Relaxed structures from a DFT study of imidazole adsorbed on bare TiN(100)

They can include metastable forms and reference structures, such as a clean host or a free molecule. Learned potentials proposed many of the starting structures, and made any amorphous part.

A slab (C3H4N54Ti52), relaxed in r2SCAN+rVV10 with the first 52 atoms held:
113
Lattice="10.77 0 0 0 10.77 0 0 0 27" pbc="T T F"
N 0 0 5
Ti 2.071 0.414 5
N 4.142 0.828 5
Ti 6.213 1.243 5
N 8.285 1.657 5
Ti 10.356 2.071 5
N 1.657 2.485 5
Ti 3.728 2.9 5
N 5.799 3.314 5
Ti 7.87 3.728 5
N 9.941 4.142 5
Ti 1.243 4.557 5
N 3.314 4.971 5
Ti 5.385 5.385 5
N 7.456 5.799 5
Ti 9.527 6.213 5
N 0.828 6.628 5
Ti 2.9 7.042 5
N 4.971 7.456 5
Ti 7.042 7.87 5
N 9.113 8.285 5
Ti 0.414 8.699 5
N 2.485 9.113 5
Ti 4.557 9.527 5
N 6.628 9.941 5
Ti 8.699 10.356 5
Ti 0 0 7.112
N 2.071 0.414 7.112
Ti 4.142 0.828 7.112
N 6.213 1.243 7.112
Ti 8.285 1.657 7.112
N 10.356 2.071 7.112
Ti 1.657 2.485 7.112
N 3.728 2.9 7.112
Ti 5.799 3.314 7.112
N 7.87 3.728 7.112
Ti 9.941 4.142 7.112
N 1.243 4.557 7.112
Ti 3.314 4.971 7.112
N 5.385 5.385 7.112
Ti 7.456 5.799 7.112
N 9.527 6.213 7.112
Ti 0.828 6.628 7.112
N 2.9 7.042 7.112
Ti 4.971 7.456 7.112
N 7.042 7.87 7.112
Ti 9.113 8.285 7.112
N 0.414 8.699 7.112
Ti 2.485 9.113 7.112
N 4.557 9.527 7.112
Ti 6.628 9.941 7.112
N 8.699 10.356 7.112
N 10.767 -0.001 9.239
Ti 2.075 0.415 9.217
N 4.144 0.829 9.239
Ti 6.216 1.224 9.229
N 8.284 1.655 9.239
Ti 10.357 2.071 9.22
N 1.657 2.485 9.238
Ti 3.728 2.901 9.22
N 5.8 3.311 9.239
Ti 7.87 3.725 9.217
N 9.941 4.142 9.238
Ti 1.243 4.557 9.22
N 3.315 4.971 9.238
Ti 5.385 5.388 9.217
N 7.455 5.802 9.239
Ti 9.527 6.212 9.221
N 0.828 6.629 9.238
Ti 2.899 7.042 9.221
N 4.971 7.457 9.24
Ti 7.038 7.889 9.229
N 9.111 8.284 9.239
Ti 0.411 8.698 9.217
N 2.489 9.114 9.239
Ti 4.575 9.53 9.233
N 6.627 9.941 9.24
Ti 8.68 10.353 9.234
Ti 0.006 0 11.224
Ti 4.139 0.834 11.228
Ti 8.285 1.664 11.226
Ti 1.656 2.485 11.228
Ti 5.8 3.316 11.226
Ti 9.941 4.144 11.228
Ti 3.315 4.97 11.228
Ti 7.456 5.796 11.227
Ti 0.83 6.628 11.228
Ti 4.971 7.45 11.228
Ti 9.116 8.277 11.226
Ti 2.482 9.113 11.224
Ti 6.623 9.941 11.332
N 2.071 0.415 11.388
N 6.21 1.259 11.368
N 10.357 2.072 11.387
N 3.727 2.902 11.384
N 7.871 3.728 11.385
N 1.243 4.557 11.385
N 5.384 5.385 11.385
N 9.528 6.212 11.384
N 2.898 7.041 11.386
N 7.046 7.855 11.369
N 0.415 8.698 11.389
N 4.544 9.524 11.382
N 8.711 10.359 11.385
N 6.632 9.951 13.58
H 4.579 9.589 14.04
H 8.69 10.324 13.974
C 7.69 10.149 14.339
C 5.567 9.772 14.429
N 7.345 10.104 15.647
C 5.994 9.865 15.723
H 7.973 10.227 16.422
H 5.477 9.785 16.663

A slab (C3H4N54Ti52), relaxed in r2SCAN+rVV10 with the first 52 atoms held:
113
Lattice="10.77 0 0 0 10.77 0 0 0 27" pbc="T T F"
N 0 0 5
Ti 2.071 0.414 5
N 4.142 0.828 5
Ti 6.213 1.243 5
N 8.285 1.657 5
Ti 10.356 2.071 5
N 1.657 2.485 5
Ti 3.728 2.9 5
N 5.799 3.314 5
Ti 7.87 3.728 5
N 9.941 4.142 5
Ti 1.243 4.557 5
N 3.314 4.971 5
Ti 5.385 5.385 5
N 7.456 5.799 5
Ti 9.527 6.213 5
N 0.828 6.628 5
Ti 2.9 7.042 5
N 4.971 7.456 5
Ti 7.042 7.87 5
N 9.113 8.285 5
Ti 0.414 8.699 5
N 2.485 9.113 5
Ti 4.557 9.527 5
N 6.628 9.941 5
Ti 8.699 10.356 5
Ti 0 0 7.112
N 2.071 0.414 7.112
Ti 4.142 0.828 7.112
N 6.213 1.243 7.112
Ti 8.285 1.657 7.112
N 10.356 2.071 7.112
Ti 1.657 2.485 7.112
N 3.728 2.9 7.112
Ti 5.799 3.314 7.112
N 7.87 3.728 7.112
Ti 9.941 4.142 7.112
N 1.243 4.557 7.112
Ti 3.314 4.971 7.112
N 5.385 5.385 7.112
Ti 7.456 5.799 7.112
N 9.527 6.213 7.112
Ti 0.828 6.628 7.112
N 2.9 7.042 7.112
Ti 4.971 7.456 7.112
N 7.042 7.87 7.112
Ti 9.113 8.285 7.112
N 0.414 8.699 7.112
Ti 2.485 9.113 7.112
N 4.557 9.527 7.112
Ti 6.628 9.941 7.112
N 8.699 10.356 7.112
Ti 2.072 0.414 9.221
N 4.143 0.828 9.238
Ti 6.214 1.244 9.221
N 8.285 1.654 9.239
Ti 10.356 2.068 9.217
N 1.656 2.485 9.238
Ti 3.728 2.899 9.221
N 5.8 3.314 9.238
Ti 7.87 3.731 9.217
N 9.941 4.145 9.239
Ti 1.242 4.555 9.22
N 3.313 4.971 9.238
Ti 5.384 5.385 9.22
N 7.456 5.801 9.239
Ti 9.524 6.232 9.229
N 0.827 6.628 9.24
Ti 2.896 7.042 9.217
N 4.974 7.457 9.239
Ti 7.061 7.874 9.234
N 9.113 8.285 9.24
Ti 0.396 8.696 9.233
N 2.482 9.112 9.239
Ti 4.56 9.528 9.217
N 6.629 9.942 9.239
Ti 8.702 10.337 9.229
N 0 10.769 9.24
Ti 0 0.006 11.228
Ti 4.141 0.828 11.228
Ti 8.285 1.66 11.226
Ti 1.656 2.486 11.228
Ti 5.8 3.312 11.228
Ti 9.941 4.14 11.226
Ti 3.315 4.971 11.228
Ti 7.456 5.792 11.226
Ti 0.831 6.622 11.228
Ti 4.965 7.456 11.224
Ti 2.489 9.113 11.224
Ti 6.625 9.949 11.226
Ti 9.118 8.285 11.332
N 2.073 0.415 11.386
N 6.212 1.244 11.384
N 10.357 2.071 11.385
N 3.728 2.9 11.385
N 7.869 3.728 11.385
N 1.244 4.555 11.384
N 5.383 5.384 11.387
N 9.531 6.198 11.369
N 2.9 7.041 11.387
N 7.03 7.867 11.385
N 0.426 8.702 11.381
N 4.556 9.528 11.388
N 8.695 10.372 11.368
N 9.107 8.289 13.58
H 7.055 7.885 13.976
H 0.381 8.702 14.039
C 8.05 8.087 14.34
C 10.165 8.509 14.428
N 8.389 8.168 15.648
C 9.736 8.438 15.723
H 7.761 8.051 16.424
H 10.247 8.55 16.662

A slab (C3H4N54Ti52), relaxed in r2SCAN+rVV10 with the first 52 atoms held:
113
Lattice="10.77 0 0 0 10.77 0 0 0 27" pbc="T T F"
N 0 0 5
Ti 2.071 0.414 5
N 4.142 0.828 5
Ti 6.213 1.243 5
N 8.285 1.657 5
Ti 10.356 2.071 5
N 1.657 2.485 5
Ti 3.728 2.9 5
N 5.799 3.314 5
Ti 7.87 3.728 5
N 9.941 4.142 5
Ti 1.243 4.557 5
N 3.314 4.971 5
Ti 5.385 5.385 5
N 7.456 5.799 5
Ti 9.527 6.213 5
N 0.828 6.628 5
Ti 2.9 7.042 5
N 4.971 7.456 5
Ti 7.042 7.87 5
N 9.113 8.285 5
Ti 0.414 8.699 5
N 2.485 9.113 5
Ti 4.557 9.527 5
N 6.628 9.941 5
Ti 8.699 10.356 5
Ti 0 0 7.112
N 2.071 0.414 7.112
Ti 4.142 0.828 7.112
N 6.213 1.243 7.112
Ti 8.285 1.657 7.112
N 10.356 2.071 7.112
Ti 1.657 2.485 7.112
N 3.728 2.9 7.112
Ti 5.799 3.314 7.112
N 7.87 3.728 7.112
Ti 9.941 4.142 7.112
N 1.243 4.557 7.112
Ti 3.314 4.971 7.112
N 5.385 5.385 7.112
Ti 7.456 5.799 7.112
N 9.527 6.213 7.112
Ti 0.828 6.628 7.112
N 2.9 7.042 7.112
Ti 4.971 7.456 7.112
N 7.042 7.87 7.112
Ti 9.113 8.285 7.112
N 0.414 8.699 7.112
Ti 2.485 9.113 7.112
N 4.557 9.527 7.112
Ti 6.628 9.941 7.112
N 8.699 10.356 7.112
N 10.767 -0.001 9.239
Ti 2.075 0.414 9.217
N 4.144 0.828 9.24
Ti 6.216 1.224 9.233
N 8.285 1.655 9.239
Ti 10.358 2.071 9.22
N 1.657 2.484 9.238
Ti 3.728 2.9 9.221
N 5.8 3.31 9.239
Ti 7.871 3.725 9.217
N 9.941 4.142 9.238
Ti 1.243 4.556 9.22
N 3.315 4.971 9.238
Ti 5.384 5.388 9.217
N 7.455 5.803 9.239
Ti 9.527 6.213 9.22
N 0.828 6.629 9.238
Ti 2.898 7.042 9.221
N 4.971 7.458 9.239
Ti 7.039 7.889 9.234
N 9.112 8.285 9.239
Ti 0.411 8.699 9.217
N 2.489 9.114 9.239
Ti 4.576 9.531 9.229
N 6.628 9.942 9.24
Ti 8.68 10.353 9.229
Ti 0.003 -0.001 11.226
Ti 4.136 0.828 11.228
Ti 8.291 1.66 11.228
Ti 1.656 2.484 11.228
Ti 5.799 3.317 11.224
Ti 9.941 4.143 11.228
Ti 3.315 4.969 11.228
Ti 7.457 5.793 11.224
Ti 0.83 6.628 11.228
Ti 4.964 7.453 11.227
Ti 9.121 8.284 11.226
Ti 2.483 9.113 11.227
Ti 6.627 9.946 11.332
N 2.071 0.415 11.385
N 6.21 1.255 11.381
N 10.358 2.072 11.384
N 3.727 2.901 11.386
N 7.871 3.729 11.388
N 1.243 4.556 11.385
N 5.384 5.384 11.388
N 9.528 6.212 11.388
N 2.898 7.041 11.384
N 7.045 7.859 11.385
N 0.414 8.698 11.385
N 4.541 9.523 11.369
N 8.715 10.36 11.367
N 6.655 9.943 13.58
H 6.267 1.222 14.037
H 7.086 7.897 13.977
C 6.901 8.895 14.34
C 6.481 0.241 14.427
N 6.891 9.25 15.646
C 6.626 10.597 15.721
H 7.056 8.632 16.421
H 6.566 0.35 16.658

A slab (C3H4N54Ti52), relaxed in r2SCAN+rVV10 with the first 52 atoms held:
113
Lattice="10.77 0 0 0 10.77 0 0 0 27" pbc="T T F"
N 0 0 5
Ti 2.071 0.414 5
N 4.142 0.828 5
Ti 6.213 1.243 5
N 8.285 1.657 5
Ti 10.356 2.071 5
N 1.657 2.485 5
Ti 3.728 2.9 5
N 5.799 3.314 5
Ti 7.87 3.728 5
N 9.941 4.142 5
Ti 1.243 4.557 5
N 3.314 4.971 5
Ti 5.385 5.385 5
N 7.456 5.799 5
Ti 9.527 6.213 5
N 0.828 6.628 5
Ti 2.9 7.042 5
N 4.971 7.456 5
Ti 7.042 7.87 5
N 9.113 8.285 5
Ti 0.414 8.699 5
N 2.485 9.113 5
Ti 4.557 9.527 5
N 6.628 9.941 5
Ti 8.699 10.356 5
Ti 0 0 7.112
N 2.071 0.414 7.112
Ti 4.142 0.828 7.112
N 6.213 1.243 7.112
Ti 8.285 1.657 7.112
N 10.356 2.071 7.112
Ti 1.657 2.485 7.112
N 3.728 2.9 7.112
Ti 5.799 3.314 7.112
N 7.87 3.728 7.112
Ti 9.941 4.142 7.112
N 1.243 4.557 7.112
Ti 3.314 4.971 7.112
N 5.385 5.385 7.112
Ti 7.456 5.799 7.112
N 9.527 6.213 7.112
Ti 0.828 6.628 7.112
N 2.9 7.042 7.112
Ti 4.971 7.456 7.112
N 7.042 7.87 7.112
Ti 9.113 8.285 7.112
N 0.414 8.699 7.112
Ti 2.485 9.113 7.112
N 4.557 9.527 7.112
Ti 6.628 9.941 7.112
N 8.699 10.356 7.112
N 0 -0.001 9.238
Ti 2.071 0.415 9.22
N 4.143 0.825 9.239
Ti 6.214 1.24 9.217
N 8.284 1.657 9.238
Ti 10.356 2.071 9.221
N 1.658 2.486 9.238
Ti 3.728 2.903 9.217
N 5.798 3.317 9.239
Ti 7.87 3.727 9.221
N 9.941 4.143 9.238
Ti 1.241 4.557 9.22
N 3.314 4.972 9.24
Ti 5.382 5.404 9.233
N 7.455 5.799 9.239
Ti 9.524 6.213 9.217
N 0.832 6.629 9.239
Ti 2.919 7.045 9.229
N 4.971 7.456 9.24
Ti 7.023 7.867 9.229
N 9.11 8.284 9.239
Ti 0.417 8.699 9.217
N 2.487 9.113 9.239
Ti 4.56 9.508 9.234
N 6.628 9.94 9.239
Ti 8.7 10.356 9.221
Ti 10.769 -0.001 11.228
Ti 4.142 0.834 11.224
Ti 8.284 1.659 11.228
Ti 1.657 2.484 11.228
Ti 5.8 3.31 11.224
Ti 9.943 4.143 11.228
Ti 3.308 4.968 11.228
Ti 7.463 5.799 11.228
Ti 0.826 6.628 11.226
Ti 9.116 8.284 11.226
Ti 2.478 9.113 11.227
Ti 6.635 9.944 11.226
Ti 4.971 7.452 11.332
N 2.07 0.416 11.387
N 6.214 1.243 11.388
N 10.356 2.071 11.385
N 3.727 2.899 11.387
N 7.872 3.727 11.386
N 1.241 4.556 11.384
N 5.388 5.373 11.382
N 9.528 6.213 11.384
N 2.884 7.038 11.369
N 7.058 7.875 11.367
N 0.414 8.7 11.385
N 4.553 9.539 11.385
N 8.7 10.357 11.384
N 4.991 7.465 13.58
H 5.422 5.425 14.038
H 4.589 9.518 13.976
C 4.803 8.525 14.34
C 5.235 6.412 14.428
N 4.918 8.193 15.647
C 5.194 6.848 15.722
H 4.819 8.824 16.422
H 5.332 6.341 16.66

A slab (C3H4N54Ti52), relaxed in rev-vdW-DF2 with the first 52 atoms held:
113
Lattice="10.7851 0 0 0 10.7851 0 0 0 27.0378" pbc="T T F"
N 0 0 5.007
Ti 2.074 0.415 5.007
N 4.148 0.829 5.007
Ti 6.222 1.245 5.007
N 8.297 1.659 5.007
Ti 10.37 2.074 5.007
N 1.659 2.489 5.007
Ti 3.733 2.904 5.007
N 5.807 3.319 5.007
Ti 7.881 3.733 5.007
N 9.955 4.148 5.007
Ti 1.245 4.563 5.007
N 3.319 4.978 5.007
Ti 5.393 5.393 5.007
N 7.466 5.807 5.007
Ti 9.54 6.222 5.007
N 0.829 6.637 5.007
Ti 2.904 7.052 5.007
N 4.978 7.466 5.007
Ti 7.052 7.881 5.007
N 9.126 8.297 5.007
Ti 0.415 8.711 5.007
N 2.489 9.126 5.007
Ti 4.563 9.54 5.007
N 6.637 9.955 5.007
Ti 8.711 10.37 5.007
Ti 0 0 7.122
N 2.074 0.415 7.122
Ti 4.148 0.829 7.122
N 6.222 1.245 7.122
Ti 8.297 1.659 7.122
N 10.37 2.074 7.122
Ti 1.659 2.489 7.122
N 3.733 2.904 7.122
Ti 5.807 3.319 7.122
N 7.881 3.733 7.122
Ti 9.955 4.148 7.122
N 1.245 4.563 7.122
Ti 3.319 4.978 7.122
N 5.393 5.393 7.122
Ti 7.466 5.807 7.122
N 9.54 6.222 7.122
Ti 0.829 6.637 7.122
N 2.904 7.052 7.122
Ti 4.978 7.466 7.122
N 7.052 7.881 7.122
Ti 9.126 8.297 7.122
N 0.415 8.711 7.122
Ti 2.489 9.126 7.122
N 4.563 9.54 7.122
Ti 6.637 9.955 7.122
N 8.711 10.37 7.122
Ti 2.077 0.415 9.227
Ti 6.225 1.225 9.239
Ti 10.371 2.074 9.229
Ti 3.733 2.905 9.229
Ti 7.881 3.731 9.227
Ti 1.245 4.563 9.23
Ti 5.393 5.395 9.227
Ti 9.54 6.221 9.23
Ti 2.903 7.052 9.23
Ti 7.048 7.901 9.239
Ti 0.412 8.71 9.226
Ti 4.582 9.544 9.243
Ti 8.692 10.367 9.243
N 4.149 0.83 9.253
N 8.296 1.658 9.252
N 1.66 2.488 9.251
N 5.808 3.315 9.253
N 9.955 4.148 9.251
N 3.319 4.978 9.251
N 7.466 5.81 9.253
N 0.829 6.638 9.251
N 4.978 7.468 9.253
N 9.124 8.296 9.252
N 2.492 9.127 9.252
N 6.637 9.955 9.252
N 10.782 10.784 9.253
Ti 0.006 0 11.239
Ti 4.145 0.836 11.242
Ti 8.297 1.667 11.241
Ti 1.658 2.489 11.243
Ti 5.808 3.321 11.242
Ti 9.955 4.149 11.243
Ti 3.319 4.977 11.243
Ti 7.466 5.805 11.242
Ti 0.831 6.637 11.243
Ti 4.977 7.46 11.242
Ti 9.13 8.288 11.241
Ti 2.485 9.125 11.239
Ti 6.633 9.955 11.345
N 2.074 0.416 11.401
N 6.219 1.26 11.385
N 10.372 2.075 11.401
N 3.732 2.905 11.398
N 7.883 3.733 11.399
N 1.245 4.563 11.399
N 5.392 5.392 11.398
N 9.542 6.221 11.398
N 2.902 7.051 11.4
N 7.056 7.866 11.383
N 0.415 8.71 11.402
N 4.551 9.537 11.396
N 8.723 10.373 11.399
N 6.645 9.945 13.602
H 8.714 10.334 13.999
H 4.588 9.54 14.065
C 7.712 10.134 14.365
C 5.584 9.724 14.454
N 7.372 10.041 15.678
C 6.02 9.78 15.754
H 8.009 10.146 16.46
H 5.504 9.66 16.699

A slab (C3H4N54Ti52), relaxed in vdW-DF2 with the first 52 atoms held:
113
Lattice="11.0371 0 0 0 11.0371 0 0 0 27.6696" pbc="T T F"
N 0 0 5.124
Ti 2.122 0.424 5.124
N 4.245 0.849 5.124
Ti 6.367 1.274 5.124
N 8.491 1.698 5.124
Ti 10.613 2.122 5.124
N 1.698 2.547 5.124
Ti 3.821 2.972 5.124
N 5.943 3.396 5.124
Ti 8.065 3.821 5.124
N 10.188 4.245 5.124
Ti 1.274 4.67 5.124
N 3.396 5.094 5.124
Ti 5.519 5.519 5.124
N 7.641 5.943 5.124
Ti 9.763 6.367 5.124
N 0.849 6.792 5.124
Ti 2.972 7.217 5.124
N 5.094 7.641 5.124
Ti 7.217 8.065 5.124
N 9.339 8.491 5.124
Ti 0.424 8.915 5.124
N 2.547 9.339 5.124
Ti 4.67 9.763 5.124
N 6.792 10.188 5.124
Ti 8.915 10.613 5.124
Ti 0 0 7.288
N 2.122 0.424 7.288
Ti 4.245 0.849 7.288
N 6.367 1.274 7.288
Ti 8.491 1.698 7.288
N 10.613 2.122 7.288
Ti 1.698 2.547 7.288
N 3.821 2.972 7.288
Ti 5.943 3.396 7.288
N 8.065 3.821 7.288
Ti 10.188 4.245 7.288
N 1.274 4.67 7.288
Ti 3.396 5.094 7.288
N 5.519 5.519 7.288
Ti 7.641 5.943 7.288
N 9.763 6.367 7.288
Ti 0.849 6.792 7.288
N 2.972 7.217 7.288
Ti 5.094 7.641 7.288
N 7.217 8.065 7.288
Ti 9.339 8.491 7.288
N 0.424 8.915 7.288
Ti 2.547 9.339 7.288
N 4.67 9.763 7.288
Ti 6.792 10.188 7.288
N 8.915 10.613 7.288
Ti 2.127 0.424 9.443
Ti 10.614 2.123 9.447
Ti 3.821 2.974 9.447
Ti 8.065 3.817 9.443
Ti 1.274 4.67 9.447
Ti 5.519 5.523 9.443
Ti 9.764 6.365 9.447
Ti 2.971 7.216 9.447
Ti 0.421 8.914 9.443
N 4.246 0.849 9.48
Ti 6.371 1.248 9.462
N 8.49 1.697 9.479
N 1.698 2.546 9.478
N 5.944 3.393 9.48
N 10.187 4.245 9.478
N 3.397 5.095 9.478
N 7.64 5.946 9.481
N 0.849 6.793 9.478
N 5.094 7.642 9.48
Ti 7.212 8.091 9.462
N 9.338 8.49 9.479
N 2.551 9.34 9.48
Ti 4.695 9.768 9.466
N 6.792 10.188 9.479
Ti 8.889 10.608 9.467
N 11.034 11.036 9.481
Ti 0.005 -0.001 11.51
Ti 4.238 0.859 11.512
Ti 8.493 1.711 11.51
Ti 1.694 2.546 11.514
Ti 5.944 3.398 11.512
Ti 10.188 4.249 11.514
Ti 3.397 5.091 11.514
Ti 7.64 5.941 11.512
Ti 0.853 6.793 11.514
Ti 5.092 7.63 11.512
Ti 9.346 8.479 11.511
Ti 2.544 9.34 11.51
N 6.364 1.291 11.64
N 7.221 8.048 11.641
Ti 6.787 10.188 11.633
N 2.121 0.426 11.656
N 10.614 2.124 11.656
N 3.819 2.973 11.653
N 8.067 3.821 11.654
N 1.274 4.67 11.653
N 5.517 5.518 11.654
N 9.765 6.366 11.653
N 2.97 7.215 11.655
N 0.426 8.913 11.656
N 4.656 9.76 11.654
N 8.929 10.616 11.657
N 6.798 10.197 13.945
H 4.74 9.787 14.419
H 8.856 10.618 14.363
C 7.859 10.42 14.716
C 5.724 9.99 14.804
N 7.508 10.364 16.037
C 6.146 10.09 16.107
H 8.132 10.5 16.817
H 5.627 9.995 17.043
